Relaxed structures: amorphous SiO2/HfO2 with an oxide layer of 75% Mo and 25% Y

Each slab has the added oxide between SiO2 below and HfO2 above. Learned potentials melted, quenched and relaxed it. DFT then relaxed only its middle, for up to 12 steps.

A slab (Hf24Mo6O117Si24Y2), relaxed in r2SCAN:
173
Lattice="10.5 0 0 0 10.5 0 0 0 30" pbc="T T F"
O 4.05 3.231 5.005
O 6.595 4.036 5.078
O 1.349 4.02 5.258
O 7.47 6.649 5.268
O 6.12 1.372 5.415
O 5.039 7.69 5.423
O 3.249 5.728 5.488
Si 5.555 2.891 5.59
O 6.96 9.418 5.625
Si 2.902 4.169 5.738
O 9.084 4.483 5.676
Si 7.578 5.099 5.842
Si 6.583 7.89 5.904
O 8.576 0.774 6.096
Si 0.034 3.964 6.242
Si 3.808 7.034 6.252
Si 7.029 0.372 6.351
O 2.605 8.134 6.362
O 0.008 2.388 6.63
O 0.534 10.145 6.594
Si 9.966 0.881 6.906
O 5.448 2.96 7.196
Si 1.488 8.949 7.247
O 2.979 3.756 7.329
O 0.316 5.029 7.433
O 6.995 5.216 7.377
O 6.71 7.757 7.529
O 4.504 6.445 7.626
O 0.514 7.755 7.803
O 6.599 0.377 7.975
Si 6.077 6.374 8.096
Si 4.164 3.02 8.153
O 2.411 9.719 8.333
O 9.461 0.794 8.436
Si 0.559 6.25 8.444
O 3.743 1.508 8.561
Si 8.043 0.142 9.042
Si 2.678 0.525 9.273
O 1.864 5.973 9.308
O 4.519 3.869 9.448
O 9.702 6.533 9.384
O 1.354 1.444 9.453
O 8.492 9.105 9.475
O 5.969 6.12 9.678
O 9.65 3.135 9.858
Si 9.274 7.867 10.248
O 7.86 1.097 10.361
Si 0.612 2.535 10.374
Si 4.988 5.058 10.411
O 1.656 3.73 10.684
O 3.185 0.063 10.751
Si 2.076 5.301 10.768
Si 8.868 2.205 10.999
O 0.18 8.362 11.002
O 3.635 5.651 11.071
O 5.593 9.379 11.427
O 5.881 4.346 11.525
O 8.373 7.326 11.497
O 10.336 1.712 11.599
Si 4.548 10.461 11.643
O 5.025 1.598 11.697
O 1.104 6.012 11.839
O 8.078 3.038 12.129
Si 0.747 7.53 12.292
O 3.479 3.59 12.583
Si 6.954 4.044 12.65
O 2.102 8.065 13.017
Mo 4.474 2.431 13.224
O 7.476 5.415 13.232
O 4.068 0.315 13.377
Mo 8.239 7.144 13.397
O 10.096 7.572 13.437
O 7.227 8.431 13.675
O 6.044 3.211 13.802
O 0.969 3.7 13.832
Si 2.755 7.96 14.494
O 4.352 8.431 14.451
O 3.321 2.318 14.768
Si 3.968 9.973 14.806
O 8.299 0.746 14.883
Mo 1.546 2.803 15.122
O 0.65 1.316 15.154
O 8.449 6.659 15.2
O 2.393 9.523 15.165
O 2.474 6.716 15.415
O 8.965 3.437 16.015
O 4.624 0.254 16.057
Mo 8.54 1.675 16.272
O 1.3 3.78 16.656
O 9.717 8.832 16.659
O 4.827 2.931 16.863
Y 0.853 10.074 16.872
Hf 8.934 7.148 16.999
O 0.044 5.922 17.305
O 9.883 1.323 17.39
O 7.143 1.586 17.388
O 2.49 1.253 17.474
Mo 4.321 1.482 17.526
Y 2.193 6.241 17.486
Hf 9.93 4.064 17.693
O 1.887 8.334 17.804
O 7.133 8.374 17.781
O 8.211 5.292 17.983
O 5.368 0.675 18.833
O 3.63 2.653 19.176
O 9.024 7.477 19.242
O 0.622 10.407 19.229
O 8.662 3.163 19.317
O 0.696 3.313 19.344
O 3.631 6.922 19.251
O 6.135 3.394 19.357
Hf 7.183 1.628 19.522
Mo 7.439 8.516 19.479
O 8.24 10.263 19.457
O 3.097 10.269 19.64
Hf 1.956 1.544 19.658
Hf 7.365 4.917 19.75
Hf 2.164 8.404 19.759
O 1.084 6.546 19.861
O 6.535 6.807 19.851
O 6.035 9.1 20.506
Hf 9.907 10.299 20.847
Hf 9.936 3.096 20.923
Hf 4.658 3.31 20.881
Hf 4.665 6.605 20.911
Hf 10.065 7.001 20.94
Hf 4.587 10.446 20.927
O 5.884 1.55 21.119
O 0.62 1.49 21.232
O 8.956 5.072 21.175
O 0.667 8.7 21.201
O 8.582 1.571 21.291
O 5.928 4.939 21.262
O 3.285 1.626 21.416
O 3.43 4.996 21.359
O 3.569 8.46 21.405
O 8.594 8.575 21.383
O 4.547 3.3 23.043
O 9.796 3.301 23.038
O 4.544 6.798 23.037
O 9.794 6.8 23.032
O 4.549 10.304 23.043
O 9.798 10.304 23.036
O 2.017 3.301 23.237
O 7.266 3.298 23.236
O 2.013 6.801 23.226
O 7.264 6.8 23.226
O 2.019 10.303 23.237
O 7.266 10.299 23.233
Hf 8.382 1.55 23.52
Hf 3.133 1.553 23.527
Hf 3.13 5.053 23.521
Hf 8.38 5.05 23.515
Hf 8.38 8.55 23.513
Hf 3.13 8.55 23.518
Hf 0.541 3.301 24.626
Hf 5.794 3.299 24.628
Hf 0.541 6.8 24.618
Hf 5.793 6.798 24.621
Hf 0.544 10.3 24.624
Hf 5.795 10.297 24.628
O 6.939 1.547 25.047
O 4.496 1.553 25.007
O 9.745 1.553 24.998
O 1.686 5.053 25.045
O 4.495 5.053 24.998
O 6.938 5.051 25.043
O 9.743 5.056 24.994
O 1.688 8.547 25.043
O 4.496 8.549 24.993
O 6.94 8.546 25.043
O 9.745 8.551 24.988
O 1.687 1.551 25.051

A slab (Hf24Mo6O117Si24Y2), relaxed in r2SCAN:
173
Lattice="10.5 0 0 0 10.5 0 0 0 30" pbc="T T F"
O 5.556 5.339 5.02
O 2.915 6.08 5.047
O 4.749 7.971 5.141
O 3.831 10.454 5.06
O 6.627 9.704 5.164
O 1.243 9.675 5.295
Si 4.431 6.442 5.526
O 7.293 3.114 5.573
O 9.223 9.119 5.563
Si 5.069 9.499 5.6
O 1.045 4.351 5.681
O 0.517 7.113 5.679
Si 2.395 0.167 5.858
O 1.891 1.73 5.913
Si 1.555 5.878 5.937
O 9.864 2.401 5.984
Si 6.113 4.17 6.019
Si 0.204 8.68 6.071
Si 7.862 9.688 6.24
Si 0.844 2.901 6.417
O 4.822 3.277 6.491
Si 8.362 2.306 6.55
O 8.015 0.734 6.729
O 4.457 6.346 7.14
O 5.171 9.845 7.199
O 2.683 10.059 7.345
O 6.718 4.893 7.358
O 1.917 5.953 7.518
O 7.599 8.615 7.455
O 0.293 8.938 7.678
O 8.348 3.036 8.021
O 0.941 3.118 8.031
Si 4.509 2.993 8.071
Si 3.371 5.82 8.203
Si 4.021 10.445 8.18
O 3.85 1.557 8.27
Si 7.117 3.914 8.601
O 3.652 4.265 8.62
O 5.893 2.907 8.902
Si 7.677 8.526 9.061
Si 0.264 8.646 9.249
O 3.549 6.814 9.433
O 6.814 7.281 9.628
O 9.204 8.414 9.581
O 4.21 9.807 9.624
Si 0.673 3.112 9.657
O 0.953 7.266 9.691
O 7.15 9.874 9.787
O 7.375 4.76 9.944
O 0.986 9.903 9.985
O 0.695 4.646 10.23
O 1.763 2.027 10.254
O 9.771 2.488 10.287
Si 6.715 6.052 10.692
Si 0.856 6.157 10.87
Si 1.527 0.574 10.983
Si 3.768 6.688 11.027
O 5.162 5.839 11.139
Si 4.222 9.712 11.238
Si 7.261 10.04 11.402
O 2.338 6.108 11.574
O 2.925 0.11 11.697
O 8.082 0.913 11.696
Si 9.482 1.72 11.695
O 3.983 8.168 11.666
O 10.152 6.714 11.828
O 5.678 10.153 11.858
O 0.293 0.807 12.035
O 7.601 6.332 12.001
O 8.139 8.838 12.072
Si 8.763 7.352 12.501
O 9.349 2.781 12.939
O 3.957 5.697 13.624
O 7.008 4.244 13.801
O 8.966 7.383 14.087
O 1.6 6.988 14.253
Mo 8.373 3.454 14.37
Mo 3.089 6.43 14.868
O 5.23 10.375 14.934
O 9.409 4.601 15.245
O 4.146 7.898 15.416
O 7.774 2.219 15.503
Y 9.323 6.665 15.998
O 2.783 5.083 16.121
Mo 5.184 9.254 16.17
O 6.777 8.392 16.366
O 7.228 5.737 16.619
O 0.845 6.573 17.081
O 3.684 9.393 17.474
O 5.989 10.419 17.548
Y 7.016 1.94 17.558
Mo 1.766 5.153 17.747
O 5.613 3.803 17.822
O 3.798 1.521 17.94
O 0.486 4.037 17.863
O 4.888 6.642 17.939
Mo 6.238 5.46 18.003
O 8.667 0.224 18.088
O 8.808 7.648 18.101
Hf 7.421 9.133 18.238
O 1.357 0.16 18.401
O 8.39 3.285 18.385
O 3.039 3.95 18.43
Mo 3.076 0.138 18.673
O 7.432 5.752 19.384
O 2.31 6.175 19.362
Hf 9.944 0.181 19.631
O 5.908 8.444 19.576
O 5.961 2.015 19.659
Hf 4.28 3.209 19.747
O 0.449 2.029 19.776
Hf 9.494 3.48 19.896
O 0.279 8.736 19.859
O 5.031 5.233 20.041
O 10.308 5.409 20.021
Hf 4.162 7.187 19.976
Hf 9.382 7.208 20.029
O 3.179 9.124 20.087
O 8.333 9.271 20.217
O 3.214 1.328 20.353
O 8.698 1.435 20.664
O 2.783 3.791 21.127
O 8.009 3.833 21.263
Hf 6.668 5.334 21.339
Hf 1.528 5.426 21.276
Hf 6.907 1.95 21.374
Hf 1.631 2.068 21.387
Hf 1.61 8.712 21.369
Hf 6.767 8.759 21.389
O 8.001 7.022 21.491
O 2.841 7.028 21.578
O 0.71 0.118 21.701
O 6.004 0.105 21.837
O 5.537 3.53 21.849
O 0.293 7.154 21.836
O 5.445 7.172 21.78
O 0.349 3.649 21.867
O 1.524 1.87 23.492
O 6.774 1.871 23.49
O 1.525 5.371 23.494
O 6.775 5.372 23.491
O 1.528 8.865 23.496
O 6.776 8.868 23.492
O 4.247 1.879 23.685
O 9.497 1.869 23.684
O 4.246 5.381 23.687
O 9.498 5.374 23.688
O 4.247 8.876 23.687
O 9.499 8.87 23.687
Hf 0.113 0.121 23.974
Hf 5.363 0.127 23.973
Hf 0.112 3.622 23.974
Hf 5.362 3.629 23.973
Hf 0.116 7.122 23.979
Hf 5.365 7.128 23.976
Hf 2.777 1.877 25.076
Hf 8.025 1.87 25.074
Hf 2.777 5.377 25.079
Hf 8.028 5.371 25.076
Hf 2.78 8.875 25.08
Hf 8.028 8.87 25.076
O 1.482 0.127 25.449
O 6.73 0.125 25.448
O 1.481 3.627 25.449
O 6.731 3.625 25.448
O 6.735 7.122 25.45
O 3.923 0.128 25.498
O 9.172 0.12 25.498
O 3.923 3.628 25.5
O 9.172 3.619 25.497
O 1.486 7.121 25.455
O 3.929 7.129 25.506
O 9.177 7.122 25.504

A slab (Hf24Mo6O117Si24Y2), relaxed in r2SCAN:
173
Lattice="10.5 0 0 0 10.5 0 0 0 30" pbc="T T F"
O 7.792 6.409 5.084
O 9.318 0.576 5.198
O 6.5 4.325 5.237
O 5.131 6.697 5.192
O 0.735 9.336 5.222
O 4.4 3.028 5.274
O 9.634 3.344 5.368
O 7.236 1.981 5.523
O 1.735 3.892 5.459
O 2.828 7.731 5.481
O 10.344 5.91 5.575
Si 6.416 5.857 5.659
Si 5.953 2.95 5.839
O 9.013 8.357 5.838
Si 8.843 1.992 5.858
Si 9.833 9.723 5.934
Si 0.259 4.372 5.979
Si 9.035 6.769 6.04
Si 2.049 9.017 6.079
Si 3.193 3.701 6.188
O 2.794 10.474 6.187
Si 3.943 6.858 6.295
O 3.531 5.275 6.668
O 3.059 2.506 7.31
O 6.294 5.914 7.288
O 9.304 1.963 7.427
O 5.747 2.725 7.428
Si 2.815 0.906 7.539
O 4.352 7.884 7.531
O 9.842 10.011 7.534
O 0.318 4.396 7.606
O 8.743 6.346 7.612
O 1.593 8.544 7.562
O 1.346 0.961 8.23
Si 10.226 0.905 8.261
O 3.918 0.04 8.425
Si 7.461 5.685 8.39
O 7.516 4.09 8.707
Si 4.37 8.99 8.748
Si 6.406 2.938 8.849
O 1.559 6.296 9.015
O 7.112 1.507 9.053
Si 0.677 4.92 9.125
Si 1.76 7.915 9.056
O 5.869 9.084 9.398
O 6.888 6.35 9.748
O 3.211 8.33 9.689
O 9.616 0.946 9.757
O 1.448 3.685 9.862
O 0.669 8.67 9.95
O 5.352 3.316 10.017
O 9.939 5.265 10.143
O 8.584 8.659 10.104
Si 8.109 1.218 10.26
O 3.264 1.712 10.445
Si 7.049 9.036 10.518
Si 2.066 2.723 11.004
Si 9.967 8.655 11.002
O 7.327 0.044 11.113
Si 4.422 2.648 11.167
O 8.027 2.412 11.327
Si 6.753 6.401 11.37
Si 9.662 5.703 11.721
O 6.634 8.002 11.674
O 0.951 1.872 11.796
O 3.233 3.572 11.864
O 10.064 7.288 11.864
O 8.046 5.662 11.966
O 10.093 9.967 11.963
O 5.474 5.764 12.146
O 5.428 1.967 12.252
Si 0.09 0.824 12.716
O 10.28 4.76 12.848
Mo 7.177 1.736 12.94
O 9.332 1.645 13.366
O 7.032 0.321 13.818
O 1.026 0.38 13.965
O 7.264 3.113 14.046
Mo 5.169 6.226 13.993
O 3.61 6.839 14.252
O 6.275 7.422 14.435
Y 9.521 3.681 14.533
O 5.533 4.815 15.117
O 4.955 2.349 15.684
Hf 0.901 0.515 15.881
O 4.562 9.832 15.936
O 8.043 4.543 16.022
Mo 6.319 3.341 16.09
O 10.285 2.176 16.171
O 0.074 5.136 16.176
O 2.935 4.632 16.357
O 2.556 1.261 16.529
O 7.515 1.97 16.454
O 1.824 9.382 16.701
O 9.67 10.261 17.136
Mo 1.552 5.235 17.247
O 9.303 7.441 17.156
Mo 3.485 9.995 17.198
Y 3.651 2.876 17.599
Hf 8.868 5.392 17.589
Hf 9.02 1.724 17.725
O 5.848 3.752 17.733
O 1.957 6.81 17.71
Mo 9.382 8.812 18.223
O 1.628 3.662 18.356
O 3.998 8.732 18.387
O 4.076 0.861 18.484
O 8.94 3.532 18.603
O 7.48 6.164 18.68
O 0.052 5.532 18.915
O 0.174 1.449 19.117
O 7.858 9.039 19.059
O 7.637 1.377 19.267
O 0.227 8.586 19.356
O 3.972 6.343 19.677
O 3.943 3.14 19.836
Hf 0.388 3.459 20.045
Hf 3.984 8.301 20.328
Hf 7.59 3.265 20.373
Hf 3.983 1.146 20.494
O 2.573 10.086 20.506
Hf 7.409 6.349 20.625
Hf 0.524 6.565 20.617
O 5.304 9.996 20.574
Hf 7.304 0.094 20.743
Hf 0.607 0.307 20.725
O 6.114 4.688 20.785
O 1.718 4.825 20.834
O 8.849 4.786 20.787
Hf 3.97 4.864 20.819
O 9.237 10.168 20.988
O 5.98 1.957 21.146
O 1.853 2.069 21.072
O 9.193 7.322 21.142
O 9.299 2.37 21.171
O 5.789 7.525 21.159
O 2.165 7.575 21.156
O 0.456 0.887 22.769
O 3.953 0.888 22.769
O 7.454 0.889 22.77
O 0.456 6.139 22.761
O 3.956 6.14 22.761
O 7.457 6.14 22.762
O 0.456 3.414 22.959
O 3.952 3.414 22.956
O 7.454 3.416 22.958
O 0.455 8.666 22.958
O 3.96 8.667 22.957
O 7.459 8.668 22.955
Hf 5.703 2.3 23.248
Hf 9.204 2.299 23.25
Hf 2.208 7.551 23.241
Hf 5.709 7.551 23.242
Hf 9.206 7.551 23.244
Hf 2.204 2.297 23.251
Hf 0.457 4.887 24.346
Hf 3.955 4.887 24.344
Hf 7.455 4.888 24.346
Hf 0.456 10.134 24.352
Hf 3.958 10.135 24.351
Hf 7.457 10.135 24.352
O 2.203 0.927 24.727
O 5.701 0.932 24.724
O 9.207 0.93 24.724
O 2.204 6.18 24.713
O 5.706 6.183 24.716
O 9.208 6.181 24.718
O 2.206 3.737 24.776
O 5.703 3.742 24.77
O 9.204 3.74 24.773
O 2.208 8.985 24.771
O 5.71 8.988 24.773
O 9.204 8.986 24.776

A slab (Hf24Mo6O117Si24Y2), relaxed in r2SCAN:
173
Lattice="10.5 0 0 0 10.5 0 0 0 30" pbc="T T F"
O 3.676 7.601 5.01
O 3.082 10.198 5.144
O 5.307 5.463 5.225
O 2.122 2.226 5.307
O 2.661 4.949 5.3
O 0.123 4.007 5.502
O 5.762 9.239 5.517
Si 3.829 6.07 5.607
O 0.396 0.261 5.735
Si 4.127 9.036 5.689
O 7.866 4.524 5.759
O 7.292 7.121 5.75
O 8.358 9.813 5.814
Si 1.979 0.696 5.883
O 8.884 2.026 5.86
Si 1.704 3.715 5.863
Si 6.698 5.622 6.106
Si 9.169 3.607 6.184
Si 7.172 8.71 6.183
Si 9.377 0.523 6.312
O 3.804 6.419 7.19
O 4.008 9.13 7.306
O 2.336 0.606 7.477
O 1.901 3.538 7.466
O 6.119 5.39 7.658
O 9.402 3.874 7.769
O 7.287 8.563 7.817
O 9.405 0.626 7.939
O 8.967 6.445 8.053
Si 3.455 10.267 8.301
Si 4.685 5.792 8.381
Si 9.754 5.168 8.674
O 0.86 5.498 8.726
Si 8.414 7.812 8.727
O 4.608 0.813 8.824
Si 2.052 4.309 8.862
O 3.645 4.688 9.008
O 9.62 8.807 9.044
O 6.692 2.858 9.182
Si 9.431 10.388 9.369
O 5.061 6.792 9.545
Si 5.529 1.844 9.601
O 2.988 9.696 9.733
O 1.758 3.241 10.022
O 8.911 4.638 9.988
O 7.576 7.519 10.077
O 8.039 0.228 10.197
O 0.149 0.323 10.292
Si 7.624 3.734 10.412
Si 6.025 7.613 10.559
O 5.383 9.096 10.576
O 5.208 2.036 11.107
O 6.557 4.673 11.128
Si 3.828 9.299 11.123
O 8.087 2.543 11.381
Si 1.768 3.016 11.638
Si 8.011 0.951 11.69
Si 0.323 0.325 11.931
O 3.217 8.052 11.85
O 5.986 7.024 12.043
O 1.291 1.587 12.128
O 3.993 0.063 12.179
O 3.242 3.261 12.232
O 0.701 4.087 12.193
O 6.658 0.525 12.482
O 9.313 0.58 12.53
Si 5.127 1.152 12.525
Si 6.367 5.533 12.532
O 0.905 9.549 12.598
O 0.229 6.541 12.923
O 5.083 4.905 13.271
Si 0.847 5.113 13.411
O 7.704 5.561 13.404
Y 1.876 7.981 13.529
O 4.928 2.059 13.846
O 2.44 5.379 13.765
O 8.088 8.45 13.91
Mo 3.695 3.833 14.036
Hf 9.134 6.679 14.293
O 2.269 3.014 14.74
O 10.411 4.794 14.696
O 5.414 9.089 14.739
Mo 7.038 9.479 14.994
O 7.059 0.822 15.14
O 0.016 7.884 15.231
O 2.95 7.797 15.473
O 4.636 3.794 15.556
Hf 6.059 2.309 16.145
O 2.26 0.281 16.185
O 8.659 6.455 16.259
Y 0.825 3.548 16.354
O 9.554 2.257 16.592
O 7.207 3.781 16.6
O 7.52 8.86 16.571
O 9.759 10.243 16.618
O 2.031 5.371 16.663
Mo 2.472 7.046 16.972
Hf 9.677 8.289 17.01
O 4.458 1.925 17.468
Mo 2.988 0.573 17.68
Mo 8.971 1.004 17.689
O 7.222 1.263 17.67
Hf 8.197 5.141 17.67
O 1.097 7.942 17.699
O 3.904 7.051 17.989
O 4.125 9.749 18.013
O 2.027 2.479 18.162
O 10.035 4.402 18.247
O 8.928 7.347 18.725
O 6.796 5.697 18.853
O 1.897 0.027 19.023
Hf 3.931 3.167 19.133
O 9.057 9.934 19.07
O 9.712 1.88 19.152
O 2.511 4.58 19.372
O 6.266 8.628 19.413
O 5.844 3.393 19.532
Hf 0.697 3.484 19.692
Hf 4.067 8.347 19.735
Mo 7.868 8.238 19.978
O 2.308 7.517 20.176
O 3.926 1.743 20.449
Hf 6.142 5.383 20.701
O 4.637 6.75 20.747
Hf 9.577 0.512 20.831
O 7.746 1.367 20.945
Hf 2.313 0.442 21.021
O 0.838 1.879 20.956
Hf 2.665 5.799 20.996
O 7.576 6.897 21.07
Hf 6.174 2.308 21.237
O 0.888 4.637 21.296
O 8.202 9.403 21.34
O 3.923 9.634 21.257
O 4.314 4.324 21.369
O 0.684 9.806 21.415
O 7.367 3.982 21.476
O 5.978 0.423 23.047
O 9.469 0.422 23.05
O 2.478 0.42 23.053
O 2.48 5.672 23.058
O 5.982 5.674 23.059
O 9.471 5.673 23.061
O 2.482 3.143 23.246
O 9.477 3.146 23.249
O 2.481 8.393 23.249
O 9.48 8.392 23.249
O 5.979 3.146 23.252
O 5.983 8.392 23.252
Hf 0.73 4.259 23.538
Hf 4.231 4.259 23.54
Hf 7.728 4.263 23.543
Hf 0.729 9.507 23.534
Hf 4.233 9.507 23.533
Hf 7.73 9.508 23.533
Hf 2.48 1.67 24.636
Hf 5.978 1.668 24.636
Hf 9.476 1.672 24.635
Hf 2.481 6.922 24.641
Hf 5.982 6.921 24.646
Hf 9.479 6.923 24.645
O 0.722 0.375 25.006
O 4.232 0.372 25.006
O 7.725 0.375 25.007
O 0.731 5.625 25.013
O 4.23 5.625 25.015
O 7.727 5.626 25.023
O 0.731 2.816 25.058
O 4.227 2.815 25.065
O 7.728 2.817 25.065
O 0.731 8.068 25.064
O 4.231 8.067 25.063
O 7.733 8.07 25.068

A slab (Hf24Mo6O117Si24Y2), relaxed in r2SCAN:
173
Lattice="10.5 0 0 0 10.5 0 0 0 31" pbc="T T F"
O 2.317 4.683 5.467
O 10.159 4.002 5.629
O 4.77 3.497 5.66
O 4.715 6.122 5.737
O 7.372 3.883 6.019
Si 3.841 4.795 6.059
O 1.594 2.268 6.24
Si 1.159 3.825 6.255
O 6.919 7.622 6.271
O 6.469 1.469 6.492
Si 6.066 3.047 6.543
O 2.811 0.039 6.613
Si 8.874 3.632 6.581
O 8.157 9.908 6.614
Si 5.41 7.195 6.747
O 4.389 8.449 6.815
O 8.982 2.022 6.874
O 9.612 7.793 7.027
Si 7.846 0.887 7.17
Si 8.081 8.376 7.155
Si 2.26 1.358 7.389
Si 3.17 9.232 7.506
O 3.602 4.779 7.658
O 1.856 8.238 7.673
O 1.033 4.197 7.842
O 8.996 4.578 7.903
O 5.712 3.369 8.115
Si 0.318 7.854 8.148
O 3.384 2.216 8.202
O 5.585 6.609 8.262
O 1.217 0.791 8.492
Si 4.162 3.597 8.601
O 7.567 8.204 8.714
O 7.768 0.681 8.755
Si 10.361 4.846 8.756
O 0.245 6.421 8.922
O 3.718 9.927 8.883
O 10.392 9.069 9.125
Si 6.556 7.098 9.467
Si 0.371 0.05 9.66
O 5.561 1.414 9.811
O 9.919 1.305 10.005
Si 4.372 0.325 10.075
Si 7.175 1.42 10.054
O 3.933 3.993 10.13
O 10.305 4.043 10.135
O 7.932 2.855 10.248
O 7.402 5.944 10.271
O 5.425 7.516 10.592
Si 9.526 2.724 10.667
O 3.217 1.108 10.896
O 0.935 10.1 11.11
O 5.114 9.89 11.162
O 7.594 0.598 11.373
Si 4.366 4.215 11.668
O 5.983 4.118 11.755
Si 7.144 5.294 11.773
O 3.996 5.769 12.104
Si 5.051 7.03 12.107
O 9.851 2.614 12.224
Si 3.126 1.498 12.469
O 3.645 3.055 12.583
O 8.427 4.801 12.556
O 6.452 6.474 12.68
Si 0.656 10.386 12.68
Si 5.202 9.825 12.755
Si 7.971 0.425 12.934
O 1.605 1.246 12.973
O 9.537 10.417 13.038
O 4.564 8.303 13.078
O 4.13 0.444 13.319
O 6.699 9.932 13.372
O 1.33 9.215 13.545
O 7.828 1.763 13.833
Hf 8.966 3.357 13.82
O 2.707 6.297 14.793
O 0.126 3.171 14.988
Y 2.571 8.682 15.039
O 6.847 7.091 15.316
O 7.873 4.38 15.351
O 2 0.694 15.643
O 2.633 3.549 15.563
O 5.088 4.87 15.856
Mo 3.255 5.164 15.991
Mo 1.207 2.164 16.09
Mo 6.844 5.62 16.123
O 0.85 7.804 16.066
O 7.549 0.084 16.44
O 10.029 1.306 16.616
O 4.364 7.259 16.554
O 8.971 6.469 16.765
Mo 10.104 7.659 17.283
O 2.458 5.527 17.513
O 2.889 9.245 17.541
Mo 8.596 0.726 17.57
O 9.535 9.296 17.576
O 1.577 2.522 17.754
O 6.735 5.818 17.885
O 5.642 9.331 17.932
Mo 4.291 8.223 17.999
O 7.707 2.186 18.075
O 0.438 7.258 18.862
O 8.295 0.105 19.421
O 0.28 0.803 19.501
O 3.004 7.54 19.463
O 0.389 4.117 19.622
O 5.431 7.548 19.554
Y 1.625 9.518 19.631
O 2.942 0.773 19.697
O 2.888 4.076 19.718
O 5.592 4.111 19.654
O 8.019 7.6 19.707
O 5.813 0.681 19.817
O 8.101 4.197 19.821
Hf 1.649 5.697 19.782
Hf 1.56 2.38 19.962
Hf 6.761 2.502 19.974
Hf 6.8 5.808 19.976
Hf 6.715 9.308 19.964
Hf 9.49 0.574 21.123
O 0.002 9.241 21.102
Hf 4.242 0.661 21.205
Hf 4.212 4.115 21.216
Hf 9.531 4.16 21.179
O 0.096 6.019 21.177
Hf 4.115 7.601 21.248
Hf 9.332 7.617 21.239
O 0.079 2.362 21.445
O 5.326 5.896 21.444
O 5.298 9.298 21.394
O 8.054 2.206 21.519
O 5.32 2.425 21.506
O 2.738 5.91 21.566
O 2.789 9.311 21.584
O 2.789 2.385 21.673
O 8.055 5.889 21.688
O 7.987 9.397 21.651
O 3.919 0.61 23.302
O 9.17 0.603 23.31
O 3.917 4.112 23.306
O 9.168 4.109 23.31
O 3.913 7.619 23.304
O 9.165 7.608 23.308
O 1.393 0.611 23.497
O 6.644 0.61 23.503
O 1.392 4.112 23.498
O 6.644 4.11 23.504
O 1.388 7.612 23.498
O 6.639 7.61 23.501
Hf 2.509 2.361 23.787
Hf 7.759 2.359 23.796
Hf 2.506 5.864 23.789
Hf 7.756 5.862 23.794
Hf 2.508 9.362 23.786
Hf 7.758 9.36 23.794
Hf 5.172 0.609 24.888
Hf 10.427 0.607 24.89
Hf 5.172 4.109 24.89
Hf 10.424 4.109 24.891
Hf 5.169 7.612 24.889
Hf 10.422 7.61 24.89
O 1.073 2.359 25.311
O 3.88 2.362 25.259
O 6.321 2.359 25.316
O 9.133 2.362 25.265
O 1.071 5.861 25.313
O 3.877 5.866 25.26
O 6.317 5.861 25.316
O 9.13 5.862 25.264
O 1.073 9.36 25.313
O 3.879 9.366 25.26
O 6.32 9.358 25.316
O 9.13 9.359 25.267
